Relaxed structures: P63/mmc K3Bi(0001) on P-3m1 Mg3Nb6O11(0001)

2 cells of K3Bi(0001) on 2 of Mg3Nb6O11(0001), with [11-20] along [2-1-10]; the film is strained by −1.6% and −1.6% in the plane and +0.6% along its normal. The learned potential PET-MAD placed the film on the substrate, for up to three pairs of terminations. DFT then relaxed up to 6 Å on each side of the interface, with the rest of the substrate held and the rest of the film rigid, and the same atoms of each slab alone.

The interface (10 Bi, 30 K, 18 Mg, 36 Nb and 66 O atoms), relaxed in r2SCAN+rVV10:
160
Lattice="-3.0156 5.2232 0 -9.0469 -5.2232 0 0 0 61.44" pbc="T T F"
Mg -12.016 0.022 6.509
Mg -9.067 -1.753 7.382
Mg -2.986 -1.723 7.473
O -1.354 -0.783 7.726
O -9.043 -3.623 7.766
O -10.672 -0.798 7.768
O -7.508 -0.852 7.893
O -4.574 -0.831 7.875
O -6.021 1.678 7.875
O -6.053 -3.491 8.063
O -2.987 1.759 8.074
Nb -7.424 0.807 9.047
Nb -7.636 -4.408 9.132
Nb -6.027 -1.61 9.052
Nb -4.634 0.807 9.056
Nb -1.395 0.807 9.121
Nb -3.012 3.61 9.122
O -10.53 -2.596 10.23
O -7.555 -2.606 10.246
O -4.519 -2.609 10.246
O -9.052 -0.014 10.246
O -3.011 -0.018 10.234
O -4.536 2.626 10.234
Nb -9.042 -3.614 11.396
Nb -10.667 -0.803 11.395
Nb -7.417 -0.801 11.382
Nb -4.642 -0.808 11.38
Nb -6.032 1.604 11.381
Nb -4.411 4.417 11.393
O -9.047 -1.741 12.576
O -3.016 -1.741 12.576
O -7.634 -4.408 12.685
O -6.031 -1.631 12.685
O -7.444 0.816 12.685
O -4.619 0.816 12.685
O -1.413 0.816 12.685
O -3.016 3.592 12.685
Mg -6.031 -3.482 13.402
Mg -3.016 1.741 13.402
Mg -6.031 0 13.969
Mg 0 0 13.969
Mg -9.047 -1.741 14.536
Mg -3.016 -1.741 14.536
O -9.047 -3.592 15.253
O -10.65 -0.815 15.253
O -7.444 -0.815 15.253
O -4.619 -0.815 15.253
O -1.412 -0.816 15.253
O -6.031 1.631 15.253
O -6.031 -3.482 15.362
O -3.016 1.741 15.362
Nb -7.649 -4.416 16.55
Nb -6.031 -1.614 16.55
Nb -7.429 0.807 16.55
Nb -4.634 0.807 16.55
Nb -1.397 0.807 16.55
Nb -3.016 3.61 16.55
O -7.539 -2.612 17.692
O -4.523 -2.612 17.692
O -9.047 0 17.692
O -3.016 0 17.692
O -4.523 2.612 17.692
O -1.508 2.612 17.692
Nb -9.047 -3.609 18.833
Nb -10.665 -0.807 18.833
Nb -7.429 -0.807 18.833
Nb -4.634 -0.807 18.833
Nb -1.397 -0.807 18.833
Nb -6.031 1.614 18.833
O -9.047 -1.741 20.021
O -3.016 -1.741 20.021
O -7.634 -4.408 20.13
O -6.031 -1.631 20.13
O -7.444 0.816 20.13
O -4.619 0.816 20.13
O -1.413 0.816 20.13
O -3.016 3.592 20.13
Mg -6.031 -3.482 20.847
Mg -3.016 1.741 20.847
Mg -6.031 0 21.414
Mg 0 0 21.414
Mg -9.047 -1.741 21.981
Mg -3.016 -1.741 21.981
O -9.047 -3.592 22.698
O -10.65 -0.815 22.698
O -7.444 -0.815 22.698
O -4.619 -0.815 22.698
O -1.412 -0.816 22.698
O -6.031 1.631 22.698
O -6.031 -3.482 22.807
O -3.016 1.741 22.807
Nb -6.033 -1.617 23.983
Nb -10.668 0.8 24.001
Nb -7.433 0.805 23.997
Nb -4.631 0.816 23.994
Nb -1.392 0.809 24
Nb -3.015 3.609 24.003
O -10.552 -2.613 25.126
O -7.529 -2.616 25.128
O -9.045 -0.001 25.131
O -3.018 -0.002 25.117
O -7.548 2.594 25.146
O -4.531 2.597 25.148
Nb -7.452 -0.831 26.246
Nb -4.608 -0.818 26.236
Nb -9.05 -3.627 26.313
Nb -10.681 -0.815 26.311
Nb -1.391 -0.8 26.312
Nb -6.029 1.599 26.283
O -6.048 3.455 27.331
O -9.032 -1.76 27.354
O -6.015 -1.655 27.517
O -1.492 0.848 27.536
O -10.585 0.823 27.559
O -3.029 3.576 27.564
O -7.41 0.735 27.699
O -4.655 0.745 27.67
Mg -5.997 -3.451 28.174
Mg -3.068 1.77 28.225
Mg -6.012 -0.191 28.843
K -9.125 -4.888 29.644
K -2.9 -1.502 29.72
K -9.348 -1.23 29.667
Bi -6.136 -2.489 31.081
Bi -3.105 2.068 31.28
K -6.265 0.719 32.375
K -9.284 -1.761 33.026
K -2.605 -0.954 33.041
K -6.09 -3.008 34.85
K -3.075 2.215 34.85
K -9.106 -4.749 36.676
Bi -9.106 -1.267 36.676
Bi -3.075 -1.267 36.676
K -6.09 0.474 36.676
K -6.09 -3.008 38.502
K -3.075 2.215 38.502
K -9.106 -1.267 40.313
K -3.075 -1.267 40.313
K -9.106 -4.749 42.139
Bi -6.09 -3.008 42.139
K -6.09 0.474 42.139
Bi -3.075 2.215 42.139
K -9.106 -1.267 43.966
K -3.075 -1.267 43.966
K -6.09 -3.008 45.776
K -3.075 2.215 45.776
K -9.106 -4.749 47.602
Bi -9.106 -1.267 47.602
Bi -3.075 -1.267 47.602
K -6.09 0.474 47.602
K -6.09 -3.008 49.429
K -3.075 2.215 49.429
K -9.1 -1.264 51.248
K -3.069 -1.264 51.248
K -9.107 -4.752 53.056
Bi -6.089 -3.011 53.124
K -6.091 0.471 53.056
Bi -3.074 2.212 53.124
K -9.108 -1.267 54.92
K -3.077 -1.267 54.92

The strained slab of P63/mmc K3Bi(0001) alone (10 Bi and 30 K atoms), relaxed in r2SCAN+rVV10:
40
Lattice="-3.0156 5.2232 0 -9.0469 -5.2232 0 0 0 40.32" pbc="T T F"
K -9.126 -1.332 7.372
K -3.103 -1.308 7.369
Bi -6.128 -3.051 9.174
Bi -3.109 2.168 9.188
K -9.138 -4.793 9.275
K -6.129 0.432 9.268
K -9.152 -1.304 11.045
K -3.124 -1.32 11.051
K -6.141 -3.059 12.88
K -3.126 2.165 12.88
K -9.157 -4.8 14.707
Bi -9.157 -1.318 14.707
Bi -3.126 -1.318 14.707
K -6.141 0.423 14.707
K -6.141 -3.059 16.533
K -3.126 2.165 16.533
K -9.157 -1.318 18.343
K -3.126 -1.318 18.343
K -9.157 -4.8 20.17
Bi -6.141 -3.059 20.17
K -6.141 0.423 20.17
Bi -3.126 2.165 20.17
K -9.157 -1.318 21.996
K -3.126 -1.318 21.996
K -6.141 -3.059 23.806
K -3.126 2.165 23.806
K -9.157 -4.8 25.633
Bi -9.157 -1.318 25.633
Bi -3.126 -1.318 25.633
K -6.141 0.423 25.633
K -6.141 -3.059 27.459
K -3.126 2.165 27.459
K -9.151 -1.315 29.279
K -3.12 -1.315 29.279
K -9.158 -4.803 31.087
K -6.142 0.421 31.087
Bi -6.141 -3.062 31.155
Bi -3.125 2.161 31.155
K -9.159 -1.317 32.951
K -3.128 -1.317 32.951
